Relaxed point defects in Y2Si2O7 (P-1)

Each is one defect in a periodic cell, named by the atoms that it adds and removes. Nearby atoms may have rearranged, and its site needn't be the most stable one. Unless it was free, the lattice is the bulk crystal's, which may come from another functional.

N in place of one Si atom (NO56Si15Y16, charge +1), loosely relaxed in HSE06:
88
Lattice="-6.3989 -6.6304 -0.0028 -6.8168 6.6374 0.0143 0.2058 0.9297 -11.9933" pbc="T T T"
O -4.864 1.442 -11.981
O -11.612 1.42 -11.939
O -6.328 -1.31 -11.082
O -6.571 5.304 -11.016
O -8.262 -3.791 -10.862
O -8.468 2.828 -10.892
Y -5.926 -3.617 -10.613
Y -10.858 -0.273 -10.612
Y -4.246 -0.25 -10.557
Si -7.418 -0.148 -10.627
Si -0.821 -0.138 -10.592
Y -6.163 3.032 -10.611
O -3.963 -2.536 -10.492
O -4.187 4.106 -10.489
Si -9.714 3.035 -9.889
Si -3.127 3.051 -9.878
O -6.254 -5.757 -9.76
O -8.679 -0.644 -9.768
O -6.484 0.898 -9.803
O -2.088 -0.603 -9.718
O -10.562 1.705 -9.477
O -3.992 1.735 -9.47
O -4.607 -0.693 -8.383
O -5.862 -3.171 -8.296
O -9.005 -3.108 -8.308
O -9.18 3.533 -8.328
O -6.084 3.47 -8.273
O -11.149 -0.749 -8.234
Y -12.348 1.273 -7.676
Y -5.767 1.275 -7.712
Y -8.867 -0.828 -7.603
Si -5.446 -1.82 -7.529
Y -2.337 -0.852 -7.534
O -8.02 1.237 -7.476
O -1.409 1.215 -7.476
Si -5.671 4.777 -7.429
Si -9.038 2.415 -7.11
Si -2.455 2.366 -7.125
O -6.683 -0.96 -6.913
O -6.903 5.682 -6.846
O -3.821 1.621 -6.668
O -10.415 1.731 -6.611
O -4.294 -2.126 -6.406
O -4.701 4.305 -6.171
O -8.338 -3.437 -5.808
O -8.421 3.269 -5.848
O -9.156 -0.758 -5.379
O -2.561 -0.668 -5.238
O -6.117 -4.753 -5.106
O -6.291 1.911 -5.018
Si -10.519 -1.479 -4.894
Si -3.931 -1.514 -4.905
Si -7.365 -3.862 -4.531
O -4.997 -0.356 -4.55
O -11.547 -0.328 -4.499
Si -7.546 2.829 -4.508
Y -0.531 -0.285 -4.434
Y -4.086 1.669 -4.421
Y -10.702 1.812 -4.352
Y -7.228 -0.302 -4.325
O -3.855 -2.758 -3.946
O -6.989 -2.523 -3.723
O -8.457 1.73 -3.683
O -1.853 1.657 -3.691
O -3.962 4.01 -3.701
O -7.188 4.162 -3.666
O -9.01 -0.774 -2.535
Si -9.896 -2.085 -2.155
O -2.772 -1.012 -2.23
O -6.51 0.009 -2.221
O -10.904 1.483 -2.169
O -4.301 1.554 -2.237
O -6.835 6.695 -2.244
N -3.183 -2 -1.606
O -8.859 -3.13 -1.484
Y -6.942 -2.091 -1.425
Si -12.243 1.06 -1.391
Si -5.591 1.073 -1.405
O -9.2 3.692 -1.366
Y -6.934 4.595 -1.366
Y -8.788 1.14 -1.319
O -11.163 -1.865 -1.198
Y -2.211 1.32 -1.202
O -4.332 -2.038 -1.126
O -6.459 -4.343 -1.007
O -6.692 2.261 -1.016
O -8.164 -0.566 -0.065
O -1.524 -0.537 -0.045

N in place of one Si atom (NO56Si15Y16, atomic moments summing to 0.8 μB), loosely relaxed in HSE06:
88
Lattice="-6.3989 -6.6304 -0.0028 -6.8168 6.6374 0.0143 0.2058 0.9297 -11.9933" pbc="T T T"
O -1.268 0.458 -11.988
O -4.882 1.509 -11.963
O -11.57 1.446 -11.926
O -6.32 -1.306 -11.077
O -6.56 5.307 -11.003
O -8.466 2.816 -10.876
O -8.262 -3.775 -10.847
Y -4.185 -0.285 -10.663
Y -5.949 -3.623 -10.619
Y -10.844 -0.29 -10.645
Si -7.414 -0.139 -10.647
Si -0.795 -0.134 -10.57
Y -6.17 3.033 -10.629
O -3.976 -2.583 -10.462
O -4.194 4.099 -10.466
Si -9.713 3.002 -9.874
Si -3.132 3.039 -9.872
O -8.671 -0.656 -9.788
O -6.509 0.919 -9.812
O -6.228 -5.761 -9.733
O -2.068 -0.62 -9.719
O -3.97 1.705 -9.479
O -10.514 1.65 -9.448
O -4.608 -0.709 -8.454
O -5.854 -3.198 -8.301
O -9.018 -3.112 -8.298
O -9.175 3.525 -8.324
O -6.075 3.454 -8.272
O -11.14 -0.767 -8.211
Y -5.754 1.247 -7.756
Y -12.34 1.251 -7.657
Si -5.436 -1.823 -7.58
Y -8.868 -0.817 -7.62
Y -2.355 -0.851 -7.546
O -8.012 1.234 -7.464
O -1.41 1.215 -7.481
Si -5.674 4.759 -7.42
Si -9.029 2.414 -7.103
Si -2.462 2.356 -7.124
O -6.681 -0.969 -6.975
O -6.914 5.67 -6.862
O -3.826 1.601 -6.677
O -10.409 1.738 -6.601
O -4.28 -2.087 -6.451
O -4.725 4.279 -6.148
O -8.406 3.277 -5.855
O -8.357 -3.451 -5.8
O -9.169 -0.773 -5.39
O -2.57 -0.659 -5.258
O -6.132 -4.76 -5.108
O -6.297 1.903 -4.995
Si -10.532 -1.486 -4.885
Si -3.941 -1.503 -4.925
O -5.017 -0.354 -4.575
Si -7.374 -3.865 -4.528
O -11.57 -0.332 -4.522
Si -7.549 2.831 -4.507
Y -0.564 -0.299 -4.398
Y -4.101 1.673 -4.419
Y -7.257 -0.293 -4.296
Y -10.712 1.797 -4.342
O -3.893 -2.776 -4.013
O -6.995 -2.523 -3.728
O -8.471 1.737 -3.692
O -1.859 1.654 -3.686
O -3.963 4.017 -3.686
O -7.183 4.163 -3.676
O -9.058 -0.728 -2.543
O -2.657 -0.968 -2.21
O -6.493 0.004 -2.227
O -10.924 1.511 -2.173
O -4.321 1.576 -2.245
O -6.814 6.697 -2.238
Si -9.893 -2.066 -2.129
N -3.206 -2.047 -1.692
O -8.83 -3.111 -1.493
Y -6.856 -2.104 -1.416
Si -12.239 1.06 -1.377
Si -5.604 1.088 -1.407
Y -7.049 4.607 -1.362
Y -8.829 1.223 -1.293
Y -2.229 1.276 -1.233
O -9.149 3.676 -1.243
O -4.775 4.758 -1.173
O -6.466 -4.358 -0.992
O -4.316 -1.912 -0.988
O -6.714 2.268 -1.027
O -8.145 -0.548 -0.085

N in place of one Si atom (NO56Si15Y16, charge -1), loosely relaxed in HSE06:
88
Lattice="-6.3989 -6.6304 -0.0028 -6.8168 6.6374 0.0143 0.2058 0.9297 -11.9933" pbc="T T T"
O -11.446 1.538 -11.871
O -6.335 -1.303 -11.045
O -6.581 5.308 -10.995
O -8.474 2.813 -10.867
O -8.227 -3.76 -10.78
Y -10.859 -0.275 -10.651
Y -6.174 3.052 -10.651
Y -5.986 -3.613 -10.61
Y -4.231 -0.246 -10.584
Si -7.424 -0.142 -10.609
Si -0.779 -0.106 -10.578
O -4.198 4.108 -10.513
O -3.986 -2.558 -10.434
Si -9.724 3.007 -9.869
Si -3.135 3.067 -9.887
O -8.683 -0.646 -9.753
O -2.085 -0.554 -9.755
O -6.508 0.924 -9.794
O -6.196 -5.758 -9.725
O -3.997 1.742 -9.49
O -10.503 1.662 -9.401
O -4.608 -0.675 -8.383
O -5.874 -3.162 -8.288
O -9.06 -3.063 -8.316
O -9.172 3.549 -8.326
O -6.077 3.467 -8.305
O -11.126 -0.753 -8.236
Y -5.768 1.292 -7.714
Y -8.89 -0.813 -7.593
Y -2.313 -0.834 -7.572
Y -12.346 1.272 -7.622
Si -5.45 -1.807 -7.533
O -8.022 1.241 -7.481
O -1.431 1.256 -7.524
Si -5.682 4.783 -7.465
Si -2.459 2.412 -7.151
Si -9.027 2.429 -7.112
O -6.932 5.699 -6.974
O -6.687 -0.938 -6.923
O -3.828 1.7 -6.664
O -10.391 1.75 -6.582
O -4.319 -2.132 -6.407
O -4.763 4.31 -6.177
O -8.272 -3.335 -5.908
O -8.352 3.294 -5.893
O -9.212 -0.77 -5.371
O -2.63 -0.576 -5.361
O -6.085 -4.679 -5.178
O -6.285 1.837 -5.098
Si -10.597 -1.474 -4.889
Si -3.907 -1.514 -4.909
Si -7.331 -3.793 -4.622
Si -7.506 2.795 -4.555
O -5.012 -0.402 -4.519
O -11.619 -0.31 -4.542
Y -4.079 1.601 -4.423
Y -7.258 -0.311 -4.332
Y -0.699 -0.309 -4.252
Y -10.724 1.792 -4.319
O -3.727 -2.779 -4.009
O -6.967 -2.488 -3.756
O -1.857 1.768 -3.804
O -8.436 1.704 -3.742
O -4.018 4.006 -3.711
O -7.083 4.081 -3.705
O -2.009 -0.664 -2.596
O -9.057 -0.797 -2.52
O -4.329 1.494 -2.265
O -6.567 0.005 -2.224
O -12.952 0.149 -2.239
Si -9.96 -2.113 -2.14
O -10.775 1.576 -2.124
O -8.893 -3.178 -1.539
Y -2.101 1.136 -1.453
Y -7.188 4.728 -1.457
Y -6.999 -2.12 -1.416
Si -5.619 1.061 -1.419
O -4.536 -2.376 -1.325
Si -12.099 1.146 -1.327
Y -8.753 1.135 -1.314
O -4.823 4.757 -1.177
O -9.309 3.688 -1.056
O -6.402 -4.324 -0.971
O -6.713 2.25 -1.023
N -3.465 -2.226 -0.718
O -8.192 -0.588 -0.047
O -1.367 -0.399 -0.008
O -5.133 0.465 -0.004

N in place of one Si atom (NO56Si15Y16, charge -2, atomic moments summing to 0.8 μB), loosely relaxed in HSE06:
88
Lattice="-6.3989 -6.6304 -0.0028 -6.8168 6.6374 0.0143 0.2058 0.9297 -11.9933" pbc="T T T"
O -1.02 0.593 -11.991
O -11.359 1.558 -11.893
O -6.386 -1.374 -11.007
O -6.586 5.266 -10.982
O -8.483 2.774 -10.841
O -1.872 2.828 -10.807
Y -4.216 -0.357 -10.704
Y -10.858 -0.321 -10.697
Y -6.182 3.013 -10.66
Y -6.004 -3.665 -10.639
Si -7.439 -0.164 -10.641
Si -0.753 -0.123 -10.58
O -4.218 4.069 -10.496
O -4.017 -2.645 -10.39
Si -3.164 3.014 -9.888
O -8.717 -0.656 -9.801
O -2.073 -0.549 -9.774
O -6.536 0.898 -9.808
Si -9.736 2.944 -9.845
O -6.155 -5.796 -9.716
O -4.012 1.685 -9.499
O -10.466 1.579 -9.366
O -4.581 -0.731 -8.449
O -5.855 -3.228 -8.297
O -9.059 -3.101 -8.332
O -6.054 3.417 -8.298
O -9.17 3.524 -8.325
O -11.099 -0.806 -8.201
Y -5.737 1.224 -7.775
Si -5.429 -1.847 -7.592
Y -8.869 -0.816 -7.628
Y -2.32 -0.845 -7.589
Y -12.317 1.217 -7.614
O -8.005 1.234 -7.456
O -1.411 1.241 -7.517
Si -5.673 4.732 -7.451
Si -2.454 2.387 -7.156
Si -9.018 2.42 -7.102
O -6.678 -0.968 -7.032
O -6.937 5.659 -7.026
O -3.821 1.661 -6.684
O -10.387 1.759 -6.57
O -4.318 -2.119 -6.43
O -4.788 4.259 -6.132
O -8.302 -3.344 -5.912
O -8.369 3.314 -5.896
O -9.196 -0.795 -5.401
O -2.608 -0.592 -5.368
O -6.113 -4.649 -5.147
O -6.311 1.876 -5.056
Si -3.93 -1.467 -4.938
Si -10.601 -1.445 -4.898
O -11.621 -0.25 -4.675
Si -7.363 -3.761 -4.61
O -5.027 -0.332 -4.595
Si -7.535 2.837 -4.546
Y -4.119 1.699 -4.43
Y -7.294 -0.257 -4.288
Y -10.748 1.852 -4.305
Y -0.701 -0.25 -4.226
O -3.799 -2.708 -3.995
O -6.986 -2.444 -3.772
O -1.893 1.811 -3.789
O -8.472 1.757 -3.734
O -7.117 4.133 -3.716
O -4.035 4.078 -3.675
O -9.161 -0.654 -2.533
O -1.971 -0.555 -2.55
O -12.775 0.005 -2.288
O -4.365 1.555 -2.274
O -6.514 -0.026 -2.244
Si -9.924 -2.034 -2.105
O -10.839 1.688 -2.141
O -8.818 -3.093 -1.566
Y -7.245 4.711 -1.463
Y -6.819 -2.153 -1.407
Si -12.102 1.097 -1.352
Si -5.641 1.069 -1.426
Y -2.217 1.186 -1.365
Y -8.863 1.258 -1.22
O -4.759 4.726 -1.077
O -6.471 -4.44 -1.005
O -4.61 -2.282 -1.011
O -6.748 2.241 -1.033
O -9.256 3.669 -1.038
N -3.344 -2.087 -0.621
O -8.12 -0.565 -0.089
O -5.113 0.525 -0.004

N in place of one Si atom (NO56Si15Y16, charge -3), loosely relaxed in HSE06:
88
Lattice="-6.3989 -6.6304 -0.0028 -6.8168 6.6374 0.0143 0.2058 0.9297 -11.9933" pbc="T T T"
O -11.502 1.483 -11.924
O -4.89 1.644 -11.855
O -6.34 -1.427 -10.924
O -1.892 2.822 -10.868
O -6.571 5.254 -10.894
Y -10.876 -0.384 -10.772
O -8.537 2.635 -10.765
Si -0.834 -0.187 -10.696
Y -6.273 3.034 -10.664
Y -5.941 -3.65 -10.626
Si -7.359 -0.18 -10.613
Y -4.244 -0.262 -10.538
O -4.232 4.023 -10.45
O -4.005 -2.58 -10.336
Si -3.143 2.995 -9.875
O -6.343 -5.744 -9.832
O -2.09 -0.657 -9.793
O -8.694 -0.582 -9.808
Si -9.79 2.947 -9.818
O -6.4 0.826 -9.739
O -10.658 1.636 -9.415
O -3.88 1.652 -9.337
O -8.988 -3.086 -8.351
O -5.845 -3.207 -8.291
O -11.066 -0.792 -8.263
O -9.169 3.464 -8.311
O -4.455 -0.748 -8.249
O -6.02 3.416 -8.23
Y -2.175 -0.879 -7.651
Y -12.29 1.227 -7.738
Y -5.628 1.24 -7.661
Y -8.81 -0.859 -7.605
Si -5.393 -1.878 -7.505
O -7.927 1.198 -7.489
O -1.394 1.241 -7.477
Si -5.591 4.757 -7.451
Si -8.957 2.352 -7.11
Si -2.401 2.432 -7.12
O -6.627 -0.947 -7.008
O -6.84 5.698 -6.988
O -10.324 1.648 -6.628
O -3.754 1.813 -6.502
O -4.383 -2.342 -6.308
O -4.668 4.357 -6.147
O -8.081 -3.185 -6.041
O -8.306 3.242 -5.921
O -2.529 -0.654 -5.492
O -9.156 -0.685 -5.366
O -5.998 -4.65 -5.228
Si -3.827 -1.512 -4.979
Si -10.526 -1.411 -4.86
O -6.24 1.944 -4.877
Si -7.21 -3.67 -4.724
O -4.967 -0.406 -4.714
O -11.609 -0.274 -4.574
Si -7.531 2.871 -4.497
Y -10.674 1.833 -4.376
Y -0.638 -0.122 -4.331
Y -7.21 -0.218 -4.216
Y -3.97 1.462 -4.153
O -3.435 -2.691 -3.994
O -1.77 1.91 -3.961
O -6.755 -2.421 -3.836
O -8.477 1.794 -3.692
O -7.376 4.27 -3.726
O -10.3 -2.471 -3.628
O -2.731 -0.107 -2.871
O -8.801 -0.663 -2.605
O -6.155 -0.043 -2.286
O -11.016 1.258 -2.33
O -0.145 0.039 -2.215
Si -9.639 -1.982 -2.118
O -4.398 1.914 -2.052
Y -2.072 -1.929 -1.995
O -8.557 -3.082 -1.645
N -4.085 -2.705 -1.511
Y -6.485 -2.158 -1.415
Si -12.282 0.935 -1.396
Si -5.636 1.159 -1.325
Y -2.209 1.365 -1.255
Y -9.003 1.092 -1.119
O -6.942 2.09 -0.964
O -6.432 -4.427 -0.948
O -10.635 -1.607 -0.941
O -9.886 3.124 -0.861
O -4.387 -1.634 -0.637
O -7.871 -0.564 -0.093
O -1.658 -0.592 -0.102

Zr in place of one Y atom (O56Si16Y15Zr, charge +1), loosely relaxed in r2SCAN:
88
Lattice="-6.3989 -6.6304 -0.0028 -6.8168 6.6374 0.0143 0.2058 0.9297 -11.9933" pbc="T T T"
O -11.607 1.523 -11.852
O -4.885 1.483 -11.944
O -6.324 -1.418 -10.965
O -6.516 5.366 -10.996
O -8.477 2.813 -10.863
O -8.068 -3.71 -10.766
Y -10.749 -0.358 -10.731
Y -4.185 -0.308 -10.718
Zr -5.935 -3.637 -10.643
Si -7.38 -0.191 -10.58
Si -0.816 -0.116 -10.622
Y -6.149 3.017 -10.607
O -4.057 -2.661 -10.52
O -4.116 4.022 -10.523
Si -9.745 2.961 -9.885
Si -3.032 3.009 -9.875
O -6.341 -5.617 -9.812
O -2.055 -0.699 -9.781
O -6.412 0.849 -9.78
O -8.665 -0.658 -9.74
O -10.57 1.617 -9.472
O -3.794 1.62 -9.513
O -5.842 -3.217 -8.418
O -9.009 -3.1 -8.301
O -11.156 -0.804 -8.292
O -4.508 -0.814 -8.296
O -6.043 3.395 -8.274
O -9.255 3.504 -8.333
Y -12.333 1.198 -7.705
Y -5.743 1.184 -7.686
Y -8.906 -0.838 -7.577
Y -2.277 -0.837 -7.612
Si -5.457 -1.91 -7.523
O -8.011 1.232 -7.479
O -1.381 1.233 -7.454
Si -5.662 4.729 -7.455
Si -9.056 2.387 -7.122
Si -2.433 2.388 -7.116
O -6.709 -1.006 -7.005
O -6.905 5.652 -6.932
O -10.417 1.655 -6.627
O -3.799 1.655 -6.646
O -4.567 -2.367 -6.193
O -4.721 4.307 -6.152
O -8.503 3.286 -5.864
O -8.289 -3.347 -5.849
O -2.643 -0.752 -5.386
O -9.241 -0.705 -5.337
O -6.115 -4.725 -5.069
O -6.33 1.915 -5.092
Si -10.599 -1.453 -4.86
Si -4.013 -1.482 -4.913
Si -7.357 -3.798 -4.552
O -5.043 -0.312 -4.555
Si -7.571 2.839 -4.561
O -11.65 -0.309 -4.487
Y -10.75 1.744 -4.371
Y -4.152 1.764 -4.412
Y -7.307 -0.267 -4.284
Y -0.711 -0.279 -4.313
O -3.821 -2.598 -3.7
O -6.954 -2.483 -3.714
O -8.499 1.749 -3.744
O -1.896 1.737 -3.746
O -4.01 4.049 -3.66
O -7.159 4.159 -3.733
O -2.451 -0.734 -2.566
O -9.034 -0.72 -2.526
O -6.564 0.11 -2.215
O -10.922 1.561 -2.166
O -4.31 1.573 -2.239
O -6.809 6.776 -2.188
Si -9.881 -2.051 -2.11
Si -3.289 -2.07 -2.141
O -8.835 -3.126 -1.502
O -9.038 3.512 -1.519
Y -6.852 -2.047 -1.377
Si -5.583 1.109 -1.38
Y -2.182 1.242 -1.368
Y -7.073 4.584 -1.388
Si -12.218 1.114 -1.34
Y -8.741 1.258 -1.31
O -4.553 -1.87 -1.161
O -11.145 -1.8 -1.135
O -6.635 2.319 -0.961
O -6.44 -4.319 -0.867
O -8.092 -0.575 -0.022
O -1.587 -0.529 -0.048

Zr in place of one Y atom (O56Si16Y15Zr, charge -1), loosely relaxed in r2SCAN:
88
Lattice="-6.3989 -6.6304 -0.0028 -6.8168 6.6374 0.0143 0.2058 0.9297 -11.9933" pbc="T T T"
O -4.893 1.471 -11.95
O -6.357 -1.341 -11.016
O -6.57 5.261 -11.031
O -8.434 2.833 -10.756
O -1.836 2.804 -10.792
Y -10.853 -0.294 -10.692
Y -4.252 -0.299 -10.672
Si -0.804 -0.163 -10.656
Y -5.943 -3.626 -10.624
Si -7.415 -0.135 -10.613
Y -6.155 2.99 -10.599
O -3.973 -2.559 -10.456
O -4.179 4.076 -10.444
O -6.192 -5.802 -9.855
O -8.716 -0.612 -9.799
O -2.096 -0.633 -9.829
Si -9.729 3.016 -9.828
Si -3.118 3.009 -9.841
O -6.455 0.843 -9.724
O -10.564 1.67 -9.428
O -3.977 1.675 -9.45
O -5.877 -3.187 -8.272
O -9.018 -3.073 -8.278
O -9.273 3.55 -8.252
O -11.116 -0.793 -8.183
O -4.514 -0.791 -8.201
O -6.037 3.415 -8.235
Y -2.269 -0.78 -7.651
Y -12.352 1.204 -7.696
O -1.42 1.254 -7.699
Y -8.869 -0.82 -7.619
Y -5.721 1.25 -7.626
Si -5.479 -1.88 -7.428
O -8.072 1.265 -7.433
Si -5.667 4.739 -7.396
Si -2.332 2.416 -7.093
Si -9.073 2.445 -7.026
O -6.7 -0.917 -6.923
O -6.942 5.645 -6.948
O -3.722 1.704 -6.61
O -10.463 1.808 -6.466
O -4.639 -2.362 -6.075
O -4.817 4.321 -6.039
O -8.079 -3.428 -5.832
O -8.415 3.344 -5.835
O -6.222 -5.157 -5.524
O -9.196 -0.806 -5.41
O -2.635 -0.755 -5.418
O -6.273 1.93 -5.126
Si -3.994 -1.441 -4.871
Si -10.563 -1.41 -4.819
Si -7.043 -3.85 -4.461
O -4.987 -0.254 -4.503
Si -7.531 2.814 -4.541
O -11.547 -0.213 -4.417
Y -4.039 1.825 -4.396
Zr -11.263 1.918 -4.419
Y -7.306 -0.252 -4.329
Y -0.705 -0.344 -4.338
O -3.787 -2.601 -3.702
O -7.137 -2.35 -3.693
O -8.443 1.729 -3.734
O -1.758 1.69 -3.725
O -7.104 4.127 -3.698
O -4.017 4.065 -3.63
O -2.464 -0.746 -2.574
O -9.135 -0.698 -2.482
O -10.978 1.633 -2.369
O -6.555 0.084 -2.236
O -4.306 1.571 -2.232
O -6.742 6.684 -2.218
Si -9.908 -2.063 -2.069
Si -3.291 -2.08 -2.13
O -8.846 -3.121 -1.466
O -9.056 3.502 -1.494
Y -6.859 -2.052 -1.427
Si -12.193 1.114 -1.43
Si -5.594 1.088 -1.394
Y -2.149 1.245 -1.359
Y -8.792 1.251 -1.39
Y -7.051 4.54 -1.389
O -4.563 -1.88 -1.168
O -4.779 4.733 -1.087
O -6.452 -4.362 -0.973
O -6.659 2.279 -0.976
O -8.078 -0.489 -0.052
O -1.484 -0.533 -0.097
O -11.557 0.622 -0.026

Zr in place of one Y atom (O56Si16Y15Zr, charge -3), loosely relaxed in r2SCAN:
88
Lattice="-6.3989 -6.6304 -0.0028 -6.8168 6.6374 0.0143 0.2058 0.9297 -11.9933" pbc="T T T"
O -1.55 0.307 -11.962
O -4.856 1.477 -11.98
O -6.312 -1.308 -10.964
O -6.571 5.273 -11.047
O -8.17 -3.767 -10.787
O -8.383 2.861 -10.76
Y -10.835 -0.267 -10.736
Y -4.132 -0.299 -10.712
Y -5.87 -3.609 -10.625
Si -0.84 -0.2 -10.607
Si -7.395 -0.125 -10.57
Y -6.101 2.979 -10.615
O -3.912 -2.55 -10.459
O -4.136 4.097 -10.478
O -6.191 -5.788 -9.925
Si -3.075 3.034 -9.859
Si -9.679 3.014 -9.832
O -2.042 -0.726 -9.69
O -8.683 -0.623 -9.745
O -6.482 0.91 -9.714
O -10.532 1.667 -9.496
O -3.92 1.685 -9.538
O -5.823 -3.2 -8.267
O -9.025 -3.083 -8.267
O -11.103 -0.815 -8.252
O -4.569 -0.752 -8.321
O -5.948 3.359 -8.278
O -9.251 3.497 -8.242
O -1.483 1.228 -7.778
Y -12.395 1.168 -7.699
Y -8.895 -0.842 -7.574
Y -5.763 1.223 -7.613
Si -5.424 -1.868 -7.464
Y -2.316 -0.839 -7.527
Si -5.645 4.711 -7.461
O -8.075 1.231 -7.389
Si -2.376 2.359 -7.104
O -6.977 5.54 -7.13
Si -9.112 2.396 -6.998
O -6.675 -0.982 -6.892
O -3.779 1.626 -6.685
O -10.498 1.715 -6.536
O -4.336 -2.196 -6.242
O -4.783 4.364 -6.086
O -8.474 3.3 -5.795
O -6.264 -5.414 -5.708
O -8.256 -3.563 -5.741
O -9.166 -0.828 -5.371
O -2.56 -0.601 -5.277
O -6.251 1.961 -5.183
Si -3.911 -1.391 -4.858
Si -10.548 -1.431 -4.802
O -4.991 -0.264 -4.533
Si -7.502 2.809 -4.531
Si -6.997 -3.818 -4.351
Y -3.902 1.797 -4.433
Zr -11.44 1.952 -4.428
O -11.513 -0.282 -4.308
Y -7.269 -0.274 -4.304
Y -0.559 -0.167 -4.182
O -3.805 -2.563 -3.699
O -8.322 1.686 -3.677
O -7.104 4.126 -3.685
O -7.241 -2.34 -3.558
O -1.811 1.748 -3.598
O -3.994 4.02 -3.634
O -2.517 -0.737 -2.486
O -9.172 -0.721 -2.419
O -4.336 1.574 -2.273
O -10.943 1.67 -2.336
O -6.546 0.032 -2.21
Si -9.942 -2.097 -2.058
Si -3.33 -2.089 -2.113
O -6.801 6.625 -1.967
O -9.091 3.483 -1.493
O -8.903 -3.138 -1.384
Y -6.912 -2.062 -1.369
Si -5.598 1.076 -1.418
Si -12.187 1.157 -1.449
Y -8.856 1.234 -1.383
Y -7.107 4.494 -1.391
Y -2.17 1.232 -1.318
O -4.6 -1.928 -1.14
O -4.83 4.699 -1.099
O -6.674 2.247 -0.975
O -6.457 -4.343 -0.928
O -8.105 -0.504 -0.005
O -11.488 0.68 -0.04

Zr in place of one Y atom (O56Si16Y15Zr, charge -2, atomic moments summing to 0.7 μB), loosely relaxed in r2SCAN:
88
Lattice="-6.3989 -6.6304 -0.0028 -6.8168 6.6374 0.0143 0.2058 0.9297 -11.9933" pbc="T T T"
O -4.875 1.483 -11.961
O -6.347 -1.336 -11.002
O -6.57 5.262 -11.035
O -8.217 -3.812 -10.801
O -8.414 2.847 -10.752
Y -10.847 -0.286 -10.71
Y -4.222 -0.302 -10.684
Y -5.919 -3.62 -10.625
Si -0.819 -0.181 -10.639
Si -7.407 -0.132 -10.603
Y -6.137 2.984 -10.607
O -3.955 -2.556 -10.455
O -4.163 4.081 -10.471
O -6.193 -5.799 -9.883
Si -3.104 3.019 -9.852
O -2.081 -0.67 -9.778
O -8.704 -0.609 -9.783
Si -9.714 3.014 -9.829
O -6.448 0.854 -9.727
O -10.554 1.666 -9.462
O -3.96 1.68 -9.48
O -5.857 -3.189 -8.276
O -9.019 -3.071 -8.286
O -6.002 3.388 -8.259
O -11.108 -0.814 -8.236
O -4.522 -0.781 -8.222
O -9.271 3.524 -8.246
O -1.459 1.243 -7.753
Y -12.365 1.186 -7.7
Y -8.881 -0.815 -7.599
Y -2.273 -0.808 -7.601
Y -5.723 1.237 -7.626
Si -5.457 -1.884 -7.431
O -8.049 1.257 -7.427
Si -5.647 4.723 -7.434
Si -2.34 2.404 -7.103
Si -9.095 2.406 -7.02
O -6.941 5.604 -7.024
O -6.689 -0.945 -6.91
O -3.736 1.692 -6.632
O -10.469 1.708 -6.532
O -4.537 -2.334 -6.115
O -4.781 4.332 -6.078
O -8.124 -3.446 -5.82
O -8.462 3.311 -5.817
O -6.271 -5.216 -5.659
O -9.181 -0.801 -5.395
O -2.591 -0.714 -5.364
O -6.265 1.963 -5.146
Si -3.956 -1.421 -4.862
Si -10.556 -1.412 -4.827
O -4.986 -0.244 -4.544
Si -7.527 2.827 -4.535
Si -7.037 -3.826 -4.433
O -11.553 -0.252 -4.406
Y -4.007 1.825 -4.409
Zr -11.368 1.97 -4.42
Y -7.292 -0.245 -4.325
Y -0.615 -0.23 -4.29
O -3.815 -2.557 -3.67
O -7.202 -2.325 -3.659
O -8.375 1.722 -3.689
O -1.794 1.726 -3.708
O -7.118 4.152 -3.704
O -4.007 4.057 -3.64
O -9.15 -0.697 -2.455
O -2.505 -0.714 -2.525
O -10.967 1.656 -2.338
O -6.536 0.06 -2.232
O -4.319 1.587 -2.246
Si -9.922 -2.067 -2.072
Si -3.312 -2.062 -2.105
O -6.764 6.663 -2.123
O -9.07 3.514 -1.488
O -8.868 -3.121 -1.443
Y -6.881 -2.055 -1.418
Si -12.188 1.131 -1.428
Si -5.595 1.088 -1.404
Y -8.828 1.259 -1.395
Y -7.075 4.535 -1.394
Y -2.153 1.245 -1.346
O -4.578 -1.889 -1.125
O -4.801 4.724 -1.099
O -6.458 -4.354 -0.958
O -6.67 2.268 -0.98
O -1.575 -0.568 -0.056
O -8.076 -0.485 -0.04
O -11.547 0.64 -0.019
